Relaxed structures from a DFT study of an adatom of Bi on free-standing monolayer GaS

They can include metastable forms and reference structures, such as a clean host or a free molecule. Learned potentials proposed many of the starting structures, and made any amorphous part.

A slab (BiGa72S72, charge -1, net moment 2 μB), relaxed in rev-vdW-DF2:
145
Lattice="21.6599 0 0 -10.83 18.7581 0 0 0 21" pbc="T T F"
S 18.05 2.06 6.429
S -3.61 8.341 6.447
S 0 8.339 6.446
S 14.439 8.339 6.446
S 1.803 11.462 6.447
S 12.637 11.462 6.447
S -7.217 14.588 6.448
S -0.003 14.588 6.448
S -5.413 17.715 6.446
S -1.807 17.715 6.446
S 5.438 17.729 6.432
S 9.004 17.728 6.432
S -0.01 2.078 6.467
S 3.605 2.086 6.453
S 7.22 2.084 6.453
S 10.834 2.086 6.453
S 14.45 2.078 6.467
S -1.801 5.213 6.463
S 1.804 5.206 6.452
S 5.415 5.21 6.452
S 9.025 5.21 6.452
S 12.635 5.206 6.452
S 16.241 5.213 6.463
S 3.61 8.337 6.454
S 7.22 8.337 6.452
S 10.829 8.337 6.454
S -5.415 11.463 6.451
S -1.805 11.464 6.451
S 5.419 11.466 6.453
S 9.021 11.466 6.453
S -3.61 14.589 6.451
S 3.61 14.585 6.463
S 7.22 14.601 6.468
S 10.83 14.585 6.463
S -9.021 17.718 6.463
S 1.801 17.718 6.462
Ga 1.784 3.114 7.544
Ga 5.409 3.123 7.542
Ga 9.031 3.123 7.542
Ga 12.656 3.114 7.544
Ga 16.311 3.088 7.514
Ga 19.789 3.089 7.514
Ga -3.61 6.249 7.54
Ga 3.604 6.249 7.542
Ga 10.836 6.249 7.542
Ga -0.003 6.251 7.541
Ga 7.22 6.253 7.542
Ga 14.443 6.251 7.541
Ga -5.415 9.376 7.54
Ga -1.806 9.377 7.54
Ga 1.801 9.381 7.54
Ga 5.415 9.386 7.542
Ga 9.024 9.386 7.542
Ga 12.639 9.381 7.54
Ga -7.222 12.507 7.54
Ga -3.61 12.505 7.54
Ga 0.002 12.507 7.54
Ga 3.61 12.509 7.541
Ga 7.22 12.53 7.545
Ga 10.83 12.509 7.541
Ga -5.418 15.632 7.54
Ga -1.803 15.632 7.54
Ga 1.808 15.634 7.54
Ga 12.632 15.633 7.541
Ga 5.415 15.708 7.515
Ga 9.025 15.708 7.516
Ga 3.676 18.719 7.515
Ga 10.765 18.719 7.515
Ga -7.223 18.756 7.541
Ga -3.61 18.753 7.539
Ga 0.003 18.756 7.541
Ga 18.051 0.003 8.088
Ga 14.47 0.005 9.984
Ga 21.63 0.005 9.985
Ga 1.799 3.123 10.003
Ga 5.411 3.124 10.001
Ga 9.029 3.124 10.001
Ga 12.641 3.123 10.003
Ga 16.255 3.097 9.984
Ga 19.845 3.097 9.984
Ga 18.05 6.248 9.998
Ga 0 6.256 9.996
Ga 3.606 6.25 10.001
Ga 7.22 6.252 10.001
Ga 10.834 6.25 10.001
Ga 14.44 6.256 9.996
Ga -5.414 9.377 10
Ga -1.806 9.377 10
Ga 1.801 9.381 9.999
Ga 5.415 9.383 10.001
Ga 9.025 9.383 10.001
Ga 12.639 9.381 9.999
Ga -7.222 12.507 10.001
Ga -3.61 12.505 9.999
Ga 0.001 12.507 10
Ga 3.606 12.504 9.996
Ga 7.22 12.513 10.004
Ga 10.833 12.503 9.996
Ga -5.418 15.632 10
Ga -1.803 15.632 10
Ga 1.809 15.634 9.999
Ga 12.63 15.634 9.999
Ga 5.435 15.655 9.985
Ga 9.005 15.655 9.986
Ga -7.217 18.756 9.996
Ga -3.61 18.753 9.999
Ga -0.003 18.756 9.996
S -0.002 2.084 11.099
S 3.611 2.083 11.094
S 7.22 2.083 11.089
S 10.828 2.084 11.094
S 14.441 2.084 11.098
S -1.793 5.217 11.074
S 1.805 5.212 11.094
S 5.415 5.211 11.092
S 9.024 5.211 11.092
S 12.634 5.212 11.094
S 16.233 5.216 11.074
S -3.61 8.34 11.093
S 0.001 8.341 11.093
S 3.609 8.337 11.089
S 7.22 8.336 11.092
S 10.831 8.337 11.089
S 14.439 8.341 11.093
S -5.415 11.463 11.09
S -1.806 11.464 11.09
S 1.801 11.46 11.094
S 5.414 11.462 11.094
S 9.026 11.462 11.094
S 12.638 11.459 11.094
S -7.218 14.588 11.093
S -3.61 14.589 11.09
S -0.002 14.588 11.093
S 3.61 14.576 11.075
S 7.219 14.592 11.1
S 10.829 14.576 11.075
S -9.013 17.723 11.075
S -5.41 17.715 11.093
S -1.81 17.715 11.093
S 1.794 17.723 11.075
S 18.05 2.282 11.261
S 5.243 17.617 11.261
S 9.198 17.617 11.263
Ga 18.05 0 11.86
Bi 7.204 18.754 14.571

A slab (BiGa72S72, charge -2, net moment 1 μB), relaxed in r2SCAN+rVV10:
145
Lattice="21.4627 0 0 -10.7314 18.5873 0 0 0 21" pbc="T T F"
S -0.026 2.047 7.214
S 3.557 2.064 7.245
S 7.156 2.067 7.244
S 1.76 5.146 7.23
S 5.352 5.148 7.23
S 8.944 5.146 7.234
S 12.531 5.138 7.228
S -1.819 5.176 7.197
S 3.565 8.242 7.215
S 7.146 8.24 7.211
S 10.733 8.24 7.207
S -3.577 8.282 7.21
S -0.007 8.262 7.215
S 14.317 8.267 7.192
S 5.358 11.345 7.217
S 8.938 11.344 7.205
S -5.361 11.377 7.208
S -1.781 11.383 7.206
S 1.79 11.362 7.214
S 12.525 11.359 7.184
S 7.143 14.448 7.206
S -7.154 14.471 7.22
S -3.567 14.476 7.221
S 0.018 14.478 7.237
S 3.588 14.472 7.241
S 10.735 14.455 7.196
S -8.951 17.556 7.228
S -5.361 17.565 7.226
S -1.77 17.569 7.245
S 10.759 2.065 7.269
S 16.115 5.121 7.336
S 1.82 17.569 7.266
S 14.381 2.08 7.368
S 17.849 2.064 7.392
S 5.429 17.598 7.421
S 8.891 17.579 7.382
Ga 0 0.018 8.342
Ga 7.161 0.002 8.311
Ga 10.763 0.003 8.338
Ga 1.725 3.073 8.317
Ga 5.348 3.084 8.313
Ga 8.961 3.084 8.322
Ga -3.572 6.21 8.327
Ga -0.052 6.176 8.295
Ga 3.544 6.171 8.297
Ga 7.148 6.174 8.296
Ga 10.755 6.17 8.297
Ga 14.323 6.193 8.291
Ga -5.363 9.298 8.281
Ga -1.793 9.307 8.281
Ga 1.776 9.288 8.286
Ga 5.354 9.275 8.284
Ga 8.944 9.274 8.275
Ga 12.529 9.288 8.262
Ga -7.157 12.397 8.275
Ga -3.571 12.404 8.284
Ga 0.007 12.404 8.291
Ga 3.577 12.399 8.294
Ga 7.15 12.391 8.283
Ga 10.735 12.387 8.263
Ga -5.363 15.501 8.294
Ga -1.776 15.503 8.306
Ga 1.811 15.512 8.33
Ga 5.385 15.489 8.348
Ga 8.935 15.461 8.3
Ga 12.506 15.498 8.296
Ga -7.166 18.583 8.306
Ga 14.321 0.026 8.415
Ga -1.788 3.124 8.398
Ga 12.575 3.085 8.364
Ga 17.907 0.102 8.626
Ga 16.147 3.103 8.73
Ga 7.159 0.002 10.747
Ga 5.326 3.081 10.749
Ga -0.083 6.155 10.733
Ga 3.529 6.16 10.732
Ga 7.144 6.171 10.732
Ga 10.757 6.167 10.735
Ga 14.301 6.232 10.712
Ga -5.368 9.313 10.721
Ga -1.783 9.327 10.718
Ga 1.768 9.278 10.721
Ga 5.35 9.264 10.72
Ga 8.942 9.266 10.71
Ga 12.524 9.298 10.697
Ga -7.158 12.399 10.711
Ga -3.572 12.408 10.721
Ga 0.008 12.406 10.727
Ga 3.568 12.38 10.731
Ga 7.148 12.372 10.722
Ga 10.748 12.359 10.699
Ga 8.965 15.374 10.716
Ga -5.364 15.501 10.731
Ga -1.779 15.502 10.743
Ga 12.507 15.491 10.737
Ga -7.163 18.584 10.744
Ga -0.001 0.004 10.775
Ga 10.761 0.003 10.778
Ga 14.333 0.023 10.843
Ga 19.237 3.028 10.821
Ga 1.638 3.056 10.758
Ga 8.964 3.082 10.758
Ga 12.632 3.076 10.799
Ga -3.566 6.27 10.768
Ga 1.809 15.504 10.77
Ga 5.372 15.466 10.772
Ga 17.998 0.203 11.154
Ga 16.619 3.14 11.36
S -0.168 2.058 11.826
S 3.522 2.062 11.803
S 7.141 2.066 11.816
S 10.751 2.071 11.835
S 1.739 5.145 11.8
S -1.831 5.188 11.848
S 5.343 5.155 11.807
S 8.941 5.161 11.809
S 12.536 5.178 11.829
S 3.559 8.239 11.793
S 7.148 8.244 11.792
S -0.014 8.265 11.786
S 10.736 8.255 11.778
S 14.289 8.314 11.79
S -3.563 8.36 11.814
S 1.781 11.343 11.798
S 5.359 11.326 11.79
S 8.95 11.329 11.773
S 12.526 11.349 11.783
S -5.368 11.389 11.786
S -1.781 11.393 11.798
S 3.569 14.411 11.834
S 7.165 14.397 11.833
S 10.767 14.377 11.807
S -7.151 14.458 11.791
S -3.576 14.468 11.803
S 0.002 14.458 11.814
S 9.075 17.359 11.805
S -8.918 17.542 11.829
S -5.361 17.557 11.814
S -1.79 17.559 11.825
S 14.365 2.057 11.907
S 16.074 5.415 11.861
S 1.777 17.538 11.875
S 5.342 17.471 11.863
S 17.066 3.057 13.702
Bi 18.302 0.951 13.816

A slab (BiGa72S72, charge -2, net moment 1 μB), relaxed in rev-vdW-DF2:
145
Lattice="21.6599 0 0 -10.83 18.7581 0 0 0 21" pbc="T T F"
S 7.168 14.532 6.672
S 9.049 17.79 6.672
S 0.009 2.092 6.81
S 3.601 2.074 6.823
S 7.212 2.086 6.805
S 10.824 2.088 6.792
S 14.439 2.088 6.782
S 18.046 2.101 6.784
S -1.806 5.22 6.794
S 1.805 5.213 6.809
S 5.411 5.214 6.811
S 9.02 5.218 6.806
S 12.628 5.221 6.799
S 16.24 5.221 6.79
S -3.616 8.344 6.801
S -0.004 8.338 6.802
S 3.608 8.335 6.809
S 14.437 8.348 6.793
S 7.225 8.351 6.824
S 10.815 8.354 6.811
S -5.429 11.471 6.816
S -1.814 11.464 6.8
S 1.796 11.459 6.793
S 5.413 11.452 6.811
S -3.62 14.585 6.791
S -0.011 14.588 6.788
S 3.593 14.584 6.783
S -5.436 17.721 6.808
S -1.817 17.717 6.797
S 1.802 17.715 6.781
S 5.426 17.709 6.773
S 9.054 11.499 6.888
S 12.621 11.487 6.859
S -7.247 14.589 6.855
S 10.812 14.602 6.889
S -9.041 17.675 6.885
Ga 5.461 15.597 7.847
Ga 7.273 18.735 7.848
Ga -1.805 3.125 7.883
Ga 1.797 3.124 7.908
Ga 5.402 3.123 7.901
Ga 9.019 3.13 7.89
Ga 12.638 3.129 7.878
Ga 16.25 3.129 7.877
Ga -3.614 6.257 7.885
Ga -0.004 6.253 7.893
Ga 3.605 6.256 7.902
Ga 7.217 6.266 7.902
Ga 10.826 6.277 7.895
Ga 14.439 6.271 7.885
Ga -1.812 9.382 7.891
Ga 1.802 9.382 7.893
Ga 5.413 9.388 7.909
Ga 9.029 9.417 7.934
Ga 12.63 9.402 7.905
Ga 16.233 9.392 7.899
Ga -3.627 12.509 7.897
Ga -0.006 12.506 7.884
Ga 3.611 12.506 7.883
Ga 7.219 12.543 7.909
Ga 14.425 12.516 7.948
Ga -5.436 15.625 7.902
Ga -1.821 15.623 7.883
Ga 1.805 15.626 7.876
Ga 8.899 15.705 7.927
Ga -7.25 18.736 7.932
Ga 3.63 18.746 7.863
Ga 10.797 18.739 7.908
Ga -3.632 18.75 7.893
Ga -0.001 18.754 7.877
Ga 10.844 12.578 8.086
Ga 12.583 15.585 8.086
Ga 9.022 3.128 10.348
Ga 12.643 3.124 10.337
Ga 16.26 3.115 10.335
Ga 19.849 3.121 10.343
Ga 14.442 6.267 10.344
Ga 18.045 6.255 10.345
Ga -0.005 12.508 10.343
Ga 3.61 12.513 10.343
Ga -1.817 15.623 10.341
Ga 1.82 15.624 10.333
Ga 5.51 15.597 10.313
Ga 3.639 18.741 10.32
Ga 7.299 18.69 10.313
Ga 0.006 18.752 10.336
Ga 1.795 3.12 10.366
Ga 5.402 3.125 10.36
Ga -0.007 6.252 10.353
Ga 3.603 6.256 10.361
Ga 7.215 6.265 10.36
Ga 10.829 6.274 10.354
Ga -1.813 9.383 10.35
Ga 1.801 9.385 10.353
Ga 5.414 9.39 10.367
Ga 9.033 9.419 10.391
Ga 12.622 9.421 10.358
Ga 16.231 9.392 10.36
Ga -3.629 12.511 10.359
Ga 7.225 12.543 10.384
Ga 14.403 12.527 10.408
Ga 9.365 15.427 10.378
Ga -5.458 15.622 10.354
Ga -7.249 18.732 10.389
Ga -3.629 18.749 10.353
Ga 10.8 18.73 10.382
Ga 10.739 12.778 10.61
Ga 12.364 15.571 10.611
S -0.015 2.1 11.443
S 7.22 2.085 11.439
S 10.834 2.082 11.427
S 14.446 2.073 11.417
S 18.05 2.065 11.408
S -1.814 5.214 11.436
S 1.797 5.218 11.449
S 5.411 5.213 11.448
S 9.024 5.21 11.44
S 12.637 5.207 11.428
S 16.243 5.205 11.428
S -3.613 8.336 11.437
S -0.006 8.34 11.439
S 3.599 8.339 11.449
S 14.438 8.332 11.441
S -1.806 11.466 11.436
S 1.796 11.468 11.436
S 5.391 11.467 11.444
S -3.607 14.595 11.439
S 0.003 14.594 11.427
S 3.624 14.599 11.408
S 7.259 14.602 11.448
S -1.801 17.716 11.426
S 1.817 17.717 11.416
S 5.441 17.701 11.385
S 9.036 17.668 11.446
S 3.609 2.095 11.456
S 7.21 8.333 11.457
S 10.832 8.336 11.46
S 8.967 11.45 11.52
S 12.638 11.437 11.488
S -5.408 11.459 11.459
S -7.191 14.6 11.49
S -5.412 17.715 11.458
S -9.04 17.772 11.518
S 11.176 14.389 12.373
Bi 12.561 13.574 14.328
